Relaxed structures from a DFT study of atomic N adsorbed on bare Cu2O(111)

They can include metastable forms and reference structures, such as a clean host or a free molecule. Learned potentials proposed many of the starting structures, and made any amorphous part.

A slab (Cu64NO32, net moment 1 μB), relaxed in r2SCAN+rVV10 with the first 48 atoms held:
97
Lattice="11.9648 0 0 -5.9824 10.3618 0 0 0 26" pbc="T T F"
O 3.5 1.739 5
O 9.482 1.739 5
O 0.509 6.92 5
O 6.491 6.92 5
Cu -1.04 2.603 5.627
Cu 4.942 2.603 5.627
Cu -4.031 7.784 5.627
Cu 1.951 7.784 5.627
Cu 3.378 0.077 5.687
Cu 9.361 0.077 5.687
Cu 2.124 2.662 5.716
Cu 8.107 2.662 5.716
Cu 0.387 5.258 5.687
Cu 6.369 5.258 5.687
Cu -0.867 7.843 5.716
Cu 5.116 7.843 5.716
O 0.505 3.472 6.111
O 6.487 3.472 6.111
O -2.486 8.653 6.111
O 3.496 8.653 6.111
Cu -2.011 4.684 6.224
Cu 3.971 4.684 6.224
Cu -5.002 9.865 6.224
Cu 0.98 9.865 6.224
O -0.15 0.395 7.472
O 5.833 0.395 7.472
O -3.141 5.576 7.472
O 2.841 5.576 7.472
Cu 0.05 3.676 7.914
Cu 6.032 3.676 7.914
Cu -2.941 8.857 7.914
Cu 3.041 8.857 7.914
Cu 1.334 1.229 8.211
Cu 4.325 1.218 8.158
Cu 7.316 1.229 8.211
Cu 10.307 1.218 8.158
Cu -1.658 6.41 8.211
Cu 1.334 6.399 8.158
Cu 4.325 6.41 8.211
Cu 7.316 6.399 8.158
Cu 2.772 3.872 8.253
Cu 8.754 3.872 8.253
Cu -0.219 9.053 8.253
Cu 5.763 9.053 8.253
O 2.842 2.11 8.836
O 8.824 2.11 8.836
O -0.149 7.291 8.836
O 5.833 7.291 8.836
O -0.228 3.736 9.749
O 5.698 3.73 9.739
O -3.22 8.886 9.745
O 2.738 9.102 9.715
Cu 1.253 4.718 10.284
Cu 4.22 4.669 10.331
Cu 7.224 4.671 10.257
Cu 2.755 7.373 10.341
Cu 4.294 9.919 10.315
Cu 1.19 9.952 10.283
Cu -0.217 2.014 10.442
Cu 5.742 2.008 10.443
Cu -1.706 4.637 10.401
Cu -3.209 7.158 10.444
Cu -4.681 9.834 10.383
Cu -1.751 9.774 10.464
Cu 2.77 1.795 10.648
Cu 8.775 1.757 10.665
Cu 5.846 6.938 10.67
Cu -0.217 7.085 10.672
O 2.751 5.635 10.931
O 11.778 0.304 11.135
O 8.739 5.423 11.088
O 5.69 0.307 11.174
Cu 8.461 3.93 12.251
Cu 5.636 9.153 12.286
O 8.808 1.077 12.433
O 5.902 6.309 12.449
O 2.699 1.507 12.454
O -0.222 6.743 12.504
Cu 0.25 9.365 12.458
Cu 2.464 4.85 12.597
Cu 10.184 2.243 12.83
Cu 5.98 4.495 12.838
Cu -0.277 4.926 12.819
Cu -1.747 7.721 12.832
Cu -3.364 10.089 12.825
Cu 7.259 1.972 12.878
Cu 7.293 7.447 12.865
Cu 2.855 9.658 12.936
Cu 1.192 2.439 13.001
Cu 4.405 7.225 13.009
Cu 1.41 7.379 13.062
Cu 3.915 2.965 13.341
O 5.753 2.783 13.377
O -0.4 3.221 13.4
O -3.284 8.412 13.468
O 2.958 8.027 13.707
N 2.332 3.662 13.908

A slab (Cu64NO32, net moment 3 μB), relaxed in r2SCAN+rVV10 with the first 48 atoms held:
97
Lattice="11.9648 0 0 -5.9824 10.3618 0 0 0 26" pbc="T T F"
O 3.5 1.739 5
O 9.482 1.739 5
O 0.509 6.92 5
O 6.491 6.92 5
Cu -1.04 2.603 5.627
Cu 4.942 2.603 5.627
Cu -4.031 7.784 5.627
Cu 1.951 7.784 5.627
Cu 3.378 0.077 5.687
Cu 9.361 0.077 5.687
Cu 2.124 2.662 5.716
Cu 8.107 2.662 5.716
Cu 0.387 5.258 5.687
Cu 6.369 5.258 5.687
Cu -0.867 7.843 5.716
Cu 5.116 7.843 5.716
O 0.505 3.472 6.111
O 6.487 3.472 6.111
O -2.486 8.653 6.111
O 3.496 8.653 6.111
Cu -2.011 4.684 6.224
Cu 3.971 4.684 6.224
Cu -5.002 9.865 6.224
Cu 0.98 9.865 6.224
O -0.15 0.395 7.472
O 5.833 0.395 7.472
O -3.141 5.576 7.472
O 2.841 5.576 7.472
Cu 0.05 3.676 7.914
Cu 6.032 3.676 7.914
Cu -2.941 8.857 7.914
Cu 3.041 8.857 7.914
Cu 1.334 1.229 8.211
Cu 4.325 1.218 8.158
Cu 7.316 1.229 8.211
Cu 10.307 1.218 8.158
Cu -1.658 6.41 8.211
Cu 1.334 6.399 8.158
Cu 4.325 6.41 8.211
Cu 7.316 6.399 8.158
Cu 2.772 3.872 8.253
Cu 8.754 3.872 8.253
Cu -0.219 9.053 8.253
Cu 5.763 9.053 8.253
O 2.842 2.11 8.836
O 8.824 2.11 8.836
O -0.149 7.291 8.836
O 5.833 7.291 8.836
O -0.29 3.763 9.736
O 5.724 3.895 9.722
O 2.758 8.866 9.748
O -3.243 8.983 9.746
Cu 5.766 2.146 10.302
Cu 7.277 4.748 10.279
Cu 4.193 4.752 10.315
Cu 1.298 9.827 10.339
Cu -4.75 9.921 10.297
Cu -1.713 9.856 10.329
Cu 1.193 4.636 10.441
Cu -1.733 4.693 10.448
Cu -3.249 7.262 10.441
Cu 4.214 9.809 10.385
Cu -0.283 2.045 10.45
Cu 2.75 7.165 10.501
Cu 2.593 1.849 10.666
Cu 8.735 1.941 10.659
Cu 5.687 6.978 10.673
Cu -0.273 7.152 10.663
O 5.788 0.404 10.867
O 11.661 0.311 11.092
O 8.738 5.547 11.127
O 2.689 5.447 11.18
Cu 3.032 3.955 12.32
Cu 5.99 9.244 12.31
O 2.301 1.38 12.452
O 8.635 1.751 12.497
O 5.562 6.374 12.467
O -0.333 7.096 12.497
Cu 8.078 4.533 12.61
Cu 0.978 2.592 12.806
Cu 10.086 2.825 12.838
Cu -0.34 5.291 12.769
Cu 4.211 7.595 12.815
Cu 1.271 7.959 12.81
Cu 0.129 10.322 12.765
Cu 2.672 10.306 12.829
Cu 7.123 7.266 12.925
Cu -3.586 9.916 12.942
Cu 5.519 4.586 12.961
Cu 3.99 1.944 13.096
Cu 7.01 2.387 13.051
Cu -1.489 8.502 13.056
O -0.371 3.615 13.409
O -3.39 8.154 13.424
O 2.849 8.614 13.404
N -1.606 10.321 13.421
O 5.425 2.934 13.696

A slab (Cu64NO32, net moment 1 μB), relaxed in r2SCAN+rVV10 with the first 48 atoms held:
97
Lattice="11.9648 0 0 -5.9824 10.3618 0 0 0 26" pbc="T T F"
O 3.5 1.739 5
O 9.482 1.739 5
O 0.509 6.92 5
O 6.491 6.92 5
Cu -1.04 2.603 5.627
Cu 4.942 2.603 5.627
Cu -4.031 7.784 5.627
Cu 1.951 7.784 5.627
Cu 3.378 0.077 5.687
Cu 9.361 0.077 5.687
Cu 2.124 2.662 5.716
Cu 8.107 2.662 5.716
Cu 0.387 5.258 5.687
Cu 6.369 5.258 5.687
Cu -0.867 7.843 5.716
Cu 5.116 7.843 5.716
O 0.505 3.472 6.111
O 6.487 3.472 6.111
O -2.486 8.653 6.111
O 3.496 8.653 6.111
Cu -2.011 4.684 6.224
Cu 3.971 4.684 6.224
Cu -5.002 9.865 6.224
Cu 0.98 9.865 6.224
O -0.15 0.395 7.472
O 5.833 0.395 7.472
O -3.141 5.576 7.472
O 2.841 5.576 7.472
Cu 0.05 3.676 7.914
Cu 6.032 3.676 7.914
Cu -2.941 8.857 7.914
Cu 3.041 8.857 7.914
Cu 1.334 1.229 8.211
Cu 4.325 1.218 8.158
Cu 7.316 1.229 8.211
Cu 10.307 1.218 8.158
Cu -1.658 6.41 8.211
Cu 1.334 6.399 8.158
Cu 4.325 6.41 8.211
Cu 7.316 6.399 8.158
Cu 2.772 3.872 8.253
Cu 8.754 3.872 8.253
Cu -0.219 9.053 8.253
Cu 5.763 9.053 8.253
O 2.842 2.11 8.836
O 8.824 2.11 8.836
O -0.149 7.291 8.836
O 5.833 7.291 8.836
O 5.776 3.785 9.742
O -0.309 3.851 9.723
O 2.708 8.919 9.734
O -3.207 9.012 9.749
Cu 7.283 4.749 10.267
Cu -4.723 9.909 10.334
Cu 4.195 9.854 10.313
Cu 1.271 9.956 10.294
Cu -0.312 2.112 10.373
Cu 4.255 4.606 10.379
Cu 1.228 4.656 10.364
Cu -1.754 4.756 10.43
Cu 2.756 7.181 10.379
Cu -1.74 9.961 10.402
Cu 5.791 2.085 10.468
Cu -3.201 7.305 10.488
Cu 8.676 1.815 10.653
Cu 2.639 1.938 10.656
Cu 5.8 6.994 10.657
Cu -0.238 7.12 10.697
O 11.673 0.367 10.969
O 2.759 5.45 11.021
O 8.727 5.579 11.146
O 5.771 0.383 11.169
Cu -0.069 9.182 12.17
O 5.827 6.488 12.45
Cu 5.679 9.442 12.357
O 8.611 1.431 12.482
O 2.394 1.808 12.483
Cu 8.184 4.375 12.507
Cu 0.833 2.792 12.614
O -0.286 7.349 12.57
Cu 9.947 2.665 12.739
Cu -3.64 10.352 12.849
Cu 3.998 2.625 12.902
Cu 3.12 5.086 12.904
Cu -2.016 7.939 12.947
Cu 2.82 10.004 12.878
Cu 7.078 2.327 12.981
O -0.665 3.797 12.963
Cu 5.705 4.729 12.976
Cu 4.407 7.495 13.045
Cu 7.148 7.65 12.976
Cu 1.483 7.557 13.293
O 5.581 3.066 13.644
Cu 0.5 5.013 13.597
O -3.519 8.705 13.584
O 3.029 8.429 13.708
N 1.955 5.881 14.025
